Relaxed structures: TiS2I2

In a sheet of TiS2I2, one Ti atom in 8 was replaced by V or Hf. All runs used one cell of 40 atoms, in which the atoms and the in-plane lattice relaxed.

A sheet of TiS2I2, relaxed in HSE06:
40
Lattice="13.8624 0.0324 0 -6.5065 12.2407 0 0 0 16.9211" pbc="T T F"
S 3.623 6.045 6.555
S 10.554 6.061 6.555
S 0.37 12.165 6.555
S 7.301 12.181 6.555
I 3.269 0.73 6.81
I 10.2 0.746 6.81
I -0.898 3.227 6.81
I 6.034 3.243 6.81
I 0.016 6.85 6.81
I 6.947 6.866 6.81
I -4.151 9.347 6.81
I 2.78 9.363 6.81
S 2.792 4.659 7.765
S 9.724 4.675 7.765
S -0.461 10.779 7.765
S 6.47 10.795 7.765
Ti 5.579 0.827 8.461
Ti 12.51 0.843 8.461
Ti -1.901 5.31 8.461
Ti 5.03 5.326 8.461
Ti 2.326 6.947 8.461
Ti 9.257 6.963 8.461
Ti -5.154 11.43 8.461
Ti 1.777 11.446 8.461
S 0.886 1.478 9.157
S 7.817 1.494 9.157
S -2.368 7.598 9.157
S 4.564 7.614 9.157
I 4.576 2.91 10.111
I 11.507 2.926 10.111
I 0.409 5.407 10.111
I 7.34 5.423 10.111
I 1.322 9.03 10.111
I 8.254 9.046 10.111
I -2.844 11.527 10.111
I 4.087 11.544 10.111
S 0.055 0.092 10.366
S 6.986 0.108 10.366
S -3.198 6.212 10.366
S 3.733 6.228 10.366

A sheet of TiS2I2, relaxed in PBEsol:
40
Lattice="13.6495 -0.027 0 -6.4585 12.0248 0 0 0 16.9211" pbc="T T F"
S 3.538 5.902 6.54
S 10.362 5.889 6.54
S 0.308 11.915 6.54
S 7.133 11.901 6.54
I 3.204 0.738 6.823
I 10.028 0.724 6.823
I -0.86 3.173 6.823
I 5.965 3.159 6.823
I -0.026 6.75 6.823
I 6.799 6.736 6.823
I -4.089 9.185 6.823
I 2.736 9.172 6.823
S 2.7 4.506 7.768
S 9.525 4.492 7.768
S -0.529 10.518 7.768
S 6.296 10.504 7.768
Ti 5.493 0.785 8.461
Ti 12.318 0.771 8.461
Ti -1.897 5.214 8.461
Ti 4.927 5.201 8.461
Ti 2.264 6.797 8.461
Ti 9.088 6.784 8.461
Ti -5.127 11.227 8.461
Ti 1.698 11.213 8.461
S 0.895 1.493 9.153
S 7.72 1.48 9.153
S -2.334 7.506 9.153
S 4.491 7.492 9.153
I 4.455 2.826 10.098
I 11.28 2.812 10.098
I 7.217 5.248 10.098
I 0.392 5.261 10.098
I 1.226 8.838 10.098
I 8.051 8.825 10.098
I -2.837 11.274 10.098
I 3.987 11.26 10.098
S 0.058 0.096 10.381
S 6.883 0.083 10.381
S -3.171 6.109 10.381
S 3.653 6.095 10.381

A sheet of TiS2I2, relaxed in r2SCAN+D3(BJ):
40
Lattice="13.8051 0.0224 0 -6.4882 12.1854 0 0 0 16.9211" pbc="T T F"
S 3.598 6.003 6.536
S 10.501 6.014 6.536
S 0.354 12.096 6.536
S 7.257 12.107 6.536
I 3.252 0.779 6.796
I 10.155 0.79 6.796
I -0.847 3.235 6.796
I 6.056 3.247 6.796
I 0.008 6.871 6.796
I 6.911 6.883 6.796
I -4.091 9.328 6.796
I 2.812 9.339 6.796
S 2.765 4.613 7.754
S 9.667 4.624 7.754
S -0.48 10.705 7.754
S 6.423 10.716 7.754
Ti 5.552 0.821 8.461
Ti 12.454 0.832 8.461
Ti -1.893 5.283 8.461
Ti 5.009 5.294 8.461
Ti 2.308 6.913 8.461
Ti 9.21 6.925 8.461
Ti -5.138 11.376 8.461
Ti 1.765 11.387 8.461
S 0.894 1.491 9.167
S 7.796 1.503 9.167
S -2.35 7.584 9.167
S 4.552 7.595 9.167
I 4.505 2.868 10.125
I 11.408 2.88 10.125
I 0.406 5.325 10.125
I 7.309 5.337 10.125
I 1.261 8.961 10.125
I 8.163 8.972 10.125
I -2.838 11.418 10.125
I 4.064 11.429 10.125
S 0.06 0.101 10.385
S 6.963 0.112 10.385
S -3.184 6.193 10.385
S 3.719 6.205 10.385

A sheet of TiS2I2, relaxed in HISS:
40
Lattice="13.8217 0.0377 0 -6.4826 12.2072 0 0 0 16.9211" pbc="T T F"
S 3.615 6.031 6.572
S 10.526 6.05 6.572
S 0.374 12.135 6.572
S 7.285 12.154 6.572
I 3.263 0.735 6.813
I 10.173 0.754 6.813
I -0.89 3.224 6.813
I 6.021 3.243 6.813
I 0.021 6.839 6.813
I 6.932 6.858 6.813
I -4.131 9.327 6.813
I 2.78 9.346 6.813
S 2.79 4.654 7.765
S 9.701 4.673 7.765
S -0.452 10.758 7.765
S 6.459 10.777 7.765
Ti 5.565 0.825 8.461
Ti 12.476 0.844 8.461
Ti -1.895 5.297 8.461
Ti 5.015 5.316 8.461
Ti 2.324 6.929 8.461
Ti 9.235 6.948 8.461
Ti -5.137 11.401 8.461
Ti 1.774 11.419 8.461
S 0.88 1.468 9.156
S 7.791 1.487 9.156
S -2.361 7.572 9.156
S 4.549 7.59 9.156
I 4.559 2.899 10.108
I 11.47 2.917 10.108
I 0.407 5.387 10.108
I 7.318 5.406 10.108
I 1.318 9.002 10.108
I 8.229 9.021 10.108
I -2.834 11.491 10.108
I 4.077 11.51 10.108
S 0.055 0.091 10.35
S 6.965 0.11 10.35
S -3.187 6.195 10.35
S 3.724 6.213 10.35

V substituting for Ti in a sheet of TiS2I2, 1 in 8, spin-polarized, relaxed in HSE06:
40
Lattice="13.8411 0.03 0 -6.4985 12.2207 0 0 0 16.9211" pbc="T T F"
S 7.292 12.165 6.539
S 3.617 6.018 6.569
S 10.532 6.043 6.554
S 0.347 12.161 6.571
I 3.287 0.715 6.805
I 10.177 0.751 6.807
I -0.898 3.226 6.803
I 6.025 3.196 6.847
I 0.016 6.84 6.811
I 6.928 6.824 6.812
I -4.154 9.32 6.797
I 2.778 9.348 6.819
S 2.78 4.64 7.784
S 9.707 4.66 7.771
S -0.482 10.774 7.751
S 6.463 10.78 7.751
Ti -5.139 11.422 8.439
V 5.583 0.817 8.461
Ti 12.492 0.842 8.45
Ti -1.898 5.3 8.461
Ti 5.016 5.303 8.482
Ti 2.319 6.932 8.471
Ti 9.242 6.95 8.461
Ti 1.745 11.443 8.461
S 0.89 1.486 9.137
S 7.783 1.501 9.17
S -2.36 7.588 9.151
S 4.554 7.595 9.17
I 4.59 2.889 10.116
I 11.487 2.917 10.11
I 0.403 5.396 10.119
I 7.334 5.425 10.124
I 1.308 9.017 10.115
I 8.261 9.049 10.109
I -2.805 11.526 10.074
I 4.08 11.519 10.102
S 0.069 0.099 10.352
S 6.951 0.116 10.35
S -3.192 6.209 10.367
S 3.723 6.21 10.383

V substituting for Ti in a sheet of TiS2I2, 1 in 8, spin-polarized, relaxed in PBEsol:
40
Lattice="13.6048 -0.0197 0 -6.4309 11.9889 0 0 0 16.9211" pbc="T T F"
S 3.529 5.877 6.55
S 10.324 5.87 6.538
S 0.279 11.909 6.544
S 7.13 11.886 6.525
I 3.247 0.736 6.849
I 9.984 0.743 6.823
I -0.853 3.17 6.817
I -0.024 6.738 6.82
I 6.772 6.684 6.823
I -4.083 9.149 6.807
I 2.733 9.156 6.834
I 5.976 3.105 6.871
S -0.562 10.503 7.729
S 2.685 4.485 7.78
S 9.498 4.476 7.777
S 6.287 10.489 7.75
Ti -5.093 11.207 8.446
V 5.536 0.749 8.461
Ti 12.273 0.78 8.453
Ti -1.884 5.196 8.461
Ti 4.907 5.173 8.476
Ti 2.253 6.782 8.469
Ti 9.063 6.77 8.461
Ti 1.635 11.222 8.461
S 0.897 1.502 9.141
S -2.314 7.487 9.144
S 7.664 1.509 9.192
S 4.475 7.464 9.171
I 4.469 2.774 10.072
I 11.238 2.809 10.101
I 0.389 5.243 10.104
I 7.199 5.253 10.114
I 1.207 8.818 10.098
I 8.059 8.831 10.098
I -2.765 11.24 10.05
I 3.974 11.227 10.087
S 0.067 0.102 10.371
S 6.82 0.104 10.377
S -3.154 6.101 10.383
S 3.639 6.063 10.396

V substituting for Ti in a sheet of TiS2I2, 1 in 8, spin-polarized, relaxed in r2SCAN:
40
Lattice="13.8712 0.0443 0 -6.5001 12.254 0 0 0 16.9211" pbc="T T F"
S 10.559 6.073 6.538
S 0.357 12.202 6.549
S 7.322 12.215 6.52
S 3.63 6.041 6.553
I 3.305 0.764 6.802
I 10.2 0.807 6.794
I 6.086 3.229 6.84
I -0.862 3.258 6.79
I 0.024 6.904 6.797
I 6.95 6.889 6.8
I -4.123 9.367 6.782
I 2.828 9.403 6.809
S -0.48 10.801 7.725
S 6.485 10.82 7.733
S 2.787 4.653 7.769
S 9.731 4.679 7.757
Ti 12.516 0.861 8.45
Ti -5.137 11.455 8.438
V 5.617 0.812 8.461
Ti -1.893 5.314 8.461
Ti 5.033 5.324 8.484
Ti 2.327 6.959 8.471
Ti 9.267 6.983 8.461
Ti 1.748 11.49 8.461
S 0.896 1.498 9.152
S 7.804 1.525 9.196
S -2.354 7.615 9.164
S 4.571 7.627 9.188
I 4.57 2.874 10.119
I 11.479 2.918 10.124
I 0.406 5.373 10.131
I 7.353 5.414 10.139
I 1.282 9.027 10.127
I 8.257 9.071 10.121
I -2.793 11.514 10.081
I 4.097 11.521 10.112
S 0.069 0.099 10.368
S 6.964 0.127 10.372
S -3.192 6.228 10.384
S 3.736 6.231 10.401

V substituting for Ti in a sheet of TiS2I2, 1 in 8, spin-polarized, relaxed in r2SCAN+D3(BJ):
40
Lattice="13.7759 0.0215 0 -6.4753 12.1592 0 0 0 16.9211" pbc="T T F"
S 3.59 5.975 6.55
S 10.471 5.994 6.535
S 0.329 12.088 6.547
S 7.247 12.089 6.519
I 3.278 0.767 6.803
I 10.123 0.798 6.793
I -0.845 3.234 6.789
I 6.055 3.195 6.838
I 6.887 6.833 6.798
I 0.008 6.861 6.795
I -4.094 9.296 6.781
I 2.809 9.322 6.807
S -0.506 10.692 7.728
S 6.412 10.699 7.738
S 2.75 4.592 7.772
S 9.646 4.605 7.762
Ti -5.119 11.364 8.439
V 5.578 0.796 8.461
Ti 12.427 0.833 8.451
Ti -1.888 5.27 8.461
Ti 4.991 5.269 8.482
Ti 2.299 6.898 8.47
Ti 9.191 6.908 8.461
Ti 1.716 11.389 8.461
S 0.897 1.5 9.149
S 7.759 1.518 9.193
S -2.339 7.571 9.16
S 4.539 7.572 9.183
I 4.519 2.837 10.119
I 11.379 2.871 10.126
I 0.4 5.311 10.132
I 7.298 5.34 10.14
I 1.243 8.945 10.128
I 8.171 8.976 10.123
I -2.788 11.404 10.083
I 4.054 11.4 10.114
S 0.073 0.107 10.372
S 6.921 0.124 10.375
S -3.175 6.189 10.386
S 3.706 6.181 10.402

V substituting for Ti in a sheet of TiS2I2, 1 in 8, spin-polarized, relaxed in HISS:
40
Lattice="13.8155 0.0295 0 -6.4869 12.1979 0 0 0 16.9211" pbc="T T F"
S 3.609 6.008 6.588
S 10.514 6.034 6.571
S 0.359 12.125 6.589
S 7.274 12.141 6.555
I 3.267 0.719 6.796
I 10.166 0.751 6.808
I -0.893 3.227 6.806
I 6.015 3.208 6.843
I 0.019 6.835 6.817
I 6.919 6.824 6.818
I -4.142 9.31 6.801
I 2.779 9.333 6.82
S 2.78 4.637 7.785
S 9.692 4.659 7.768
S -0.465 10.756 7.756
S 6.454 10.765 7.753
Ti -5.134 11.402 8.437
V 5.542 0.833 8.461
Ti 12.475 0.839 8.45
Ti -1.899 5.293 8.461
Ti 5.004 5.295 8.484
Ti 2.318 6.915 8.471
Ti 9.226 6.935 8.461
Ti 1.756 11.412 8.461
S 0.885 1.476 9.136
S 7.775 1.483 9.165
S -2.362 7.568 9.153
S 4.542 7.575 9.168
I 4.571 2.894 10.125
I 11.461 2.904 10.104
I 0.398 5.38 10.115
I 7.317 5.407 10.12
I 1.308 8.992 10.113
I 8.237 9.022 10.103
I -2.816 11.495 10.079
I 4.072 11.491 10.101
S 0.067 0.098 10.333
S 6.955 0.111 10.332
S -3.188 6.194 10.35
S 3.715 6.203 10.366

Hf substituting for Ti in a sheet of TiS2I2, 1 in 8, relaxed in HSE06:
40
Lattice="13.9282 0.0232 0 -6.5456 12.2944 0 0 0 16.9211" pbc="T T F"
S 0.415 12.178 6.511
S 7.291 12.205 6.548
S 3.642 6.084 6.566
S 10.608 6.079 6.557
I 3.21 0.716 6.73
I 10.256 0.732 6.813
I -0.912 3.236 6.81
I 6.038 3.301 6.795
I 0.021 6.864 6.813
I 6.98 6.908 6.82
I -4.181 9.383 6.817
I 2.803 9.392 6.808
S -0.418 10.766 7.723
S 2.817 4.7 7.782
S 9.774 4.692 7.763
S 6.469 10.822 7.766
Ti -5.224 11.46 8.445
Ti 12.555 0.827 8.458
Hf 5.555 0.856 8.461
Ti -1.909 5.33 8.461
Ti 5.05 5.386 8.476
Ti 2.336 6.991 8.463
Ti 9.304 6.98 8.461
Ti 1.793 11.482 8.461
S 0.874 1.459 9.139
S 7.928 1.476 9.198
S -2.385 7.621 9.158
S 4.579 7.67 9.155
I 11.576 2.927 10.108
I 0.408 5.437 10.111
I 7.374 5.446 10.104
I 1.335 9.063 10.108
I 8.273 9.064 10.101
I -2.919 11.572 10.126
I 4.112 11.577 10.113
I 4.573 2.99 10.192
S 0.043 0.079 10.355
S 7.075 0.075 10.41
S -3.215 6.232 10.364
S 3.748 6.292 10.373

Hf substituting for Ti in a sheet of TiS2I2, 1 in 8, relaxed in PBEsol:
40
Lattice="13.7137 -0.0346 0 -6.4955 12.0779 0 0 0 16.9211" pbc="T T F"
S 3.558 5.942 6.548
S 10.417 5.908 6.542
S 0.348 11.932 6.502
S 7.124 11.926 6.536
I 3.144 0.729 6.75
I 10.082 0.711 6.827
I -0.872 3.18 6.826
I 5.968 3.217 6.802
I -0.018 6.761 6.825
I 6.835 6.781 6.833
I -4.116 9.222 6.835
I 2.754 9.206 6.82
S -0.487 10.51 7.732
S 2.726 4.547 7.78
S 9.576 4.511 7.767
S 6.298 10.533 7.775
Ti -5.189 11.256 8.448
Hf 5.474 0.812 8.461
Ti 12.364 0.758 8.46
Ti -1.904 5.234 8.461
Ti 4.949 5.257 8.473
Ti 2.274 6.839 8.461
Ti 9.134 6.803 8.461
Ti 1.72 11.246 8.461
S 0.884 1.474 9.141
S 4.507 7.545 9.146
S 7.825 1.462 9.189
S -2.351 7.528 9.154
I 11.351 2.816 10.096
I 0.393 5.292 10.095
I 7.249 5.27 10.087
I 8.069 8.84 10.088
I 1.239 8.873 10.094
I -2.91 11.32 10.119
I 4.007 11.297 10.101
I 4.449 2.906 10.172
S 0.046 0.082 10.373
S 6.964 0.055 10.419
S -3.186 6.127 10.379
S 3.668 6.16 10.385

Hf substituting for Ti in a sheet of TiS2I2, 1 in 8, relaxed in r2SCAN:
40
Lattice="13.9588 0.037 0 -6.5478 12.3278 0 0 0 16.9211" pbc="T T F"
S 3.658 6.107 6.546
S 10.639 6.107 6.54
S 0.418 12.228 6.5
S 7.32 12.249 6.535
I 3.224 0.77 6.722
I 10.279 0.788 6.803
I -0.873 3.265 6.799
I 6.086 3.324 6.79
I 0.031 6.925 6.798
I 7.008 6.971 6.805
I -4.146 9.43 6.806
I 2.849 9.451 6.794
S 9.799 4.711 7.749
S -0.419 10.805 7.712
S 2.826 4.714 7.763
S 6.492 10.857 7.755
Ti -5.219 11.491 8.447
Ti 12.582 0.842 8.46
Hf 5.568 0.864 8.461
Ti -1.903 5.343 8.461
Ti 5.07 5.405 8.474
Ti 2.347 7.017 8.461
Ti 9.33 7.013 8.461
Ti 1.809 11.521 8.461
S 0.88 1.468 9.158
S 7.938 1.495 9.21
S -2.377 7.647 9.172
S 4.602 7.703 9.166
I 11.572 2.927 10.123
I 0.415 5.413 10.122
I 7.393 5.43 10.115
I 1.309 9.074 10.118
I 8.273 9.081 10.116
I -2.905 11.576 10.131
I 4.125 11.579 10.127
I 4.546 2.977 10.199
S 0.044 0.078 10.375
S 7.077 0.086 10.421
S -3.213 6.249 10.381
S 3.765 6.317 10.387

Hf substituting for Ti in a sheet of TiS2I2, 1 in 8, relaxed in r2SCAN+D3(BJ):
40
Lattice="13.8654 0.0128 0 -6.5252 12.234 0 0 0 16.9211" pbc="T T F"
S 3.617 6.038 6.545
S 10.551 6.028 6.538
S 0.39 12.113 6.498
S 7.246 12.124 6.532
I 3.196 0.775 6.72
I 10.205 0.778 6.801
I -0.857 3.241 6.798
I 6.057 3.291 6.788
I 0.015 6.879 6.797
I 6.944 6.916 6.804
I -4.119 9.361 6.804
I 2.829 9.368 6.793
S -0.444 10.695 7.716
S 2.788 4.65 7.768
S 9.714 4.637 7.753
S 6.42 10.737 7.759
Ti -5.202 11.402 8.447
Hf 5.529 0.848 8.461
Ti 12.496 0.815 8.46
Ti -1.9 5.3 8.461
Ti 5.028 5.348 8.474
Ti 9.254 6.938 8.461
Ti 2.317 6.952 8.461
Ti 1.779 11.418 8.461
S 0.884 1.473 9.154
S 7.894 1.486 9.205
S -2.365 7.605 9.168
S 4.568 7.646 9.162
I 11.475 2.88 10.124
I 0.407 5.352 10.123
I 7.338 5.356 10.117
I 1.27 8.991 10.12
I 8.184 8.986 10.117
I -2.902 11.464 10.133
I 4.082 11.459 10.128
I 4.494 2.939 10.201
S 0.05 0.087 10.377
S 7.036 0.082 10.424
S -3.198 6.211 10.383
S 3.733 6.264 10.389

Hf substituting for Ti in a sheet of TiS2I2, 1 in 8, relaxed in HISS:
40
Lattice="13.8889 0.0281 0 -6.5227 12.262 0 0 0 16.9211" pbc="T T F"
S 0.422 12.146 6.525
S 3.634 6.072 6.582
S 10.581 6.069 6.574
S 7.275 12.177 6.566
I 3.205 0.723 6.732
I 10.231 0.74 6.815
I -0.903 3.233 6.813
I 6.025 3.3 6.801
I 0.027 6.853 6.816
I 6.966 6.899 6.823
I -4.163 9.364 6.82
I 2.802 9.375 6.811
S -0.409 10.744 7.722
S 2.815 4.698 7.782
S 9.753 4.69 7.763
S 6.456 10.803 7.766
Ti -5.21 11.43 8.447
Ti 12.521 0.827 8.458
Hf 5.537 0.858 8.461
Ti -1.904 5.317 8.461
Ti 5.036 5.379 8.475
Ti 2.334 6.975 8.463
Ti 9.283 6.965 8.461
Ti 1.787 11.458 8.461
S 0.867 1.448 9.139
S 7.904 1.469 9.199
S -2.378 7.595 9.158
S 4.566 7.648 9.155
I 11.541 2.919 10.105
I 0.406 5.417 10.108
I 7.352 5.43 10.101
I 1.331 9.035 10.106
I 8.249 9.04 10.098
I -2.909 11.538 10.12
I 4.102 11.545 10.11
I 4.556 2.977 10.19
S 0.041 0.077 10.339
S -3.203 6.215 10.347
S 7.059 0.075 10.396
S 3.74 6.279 10.356
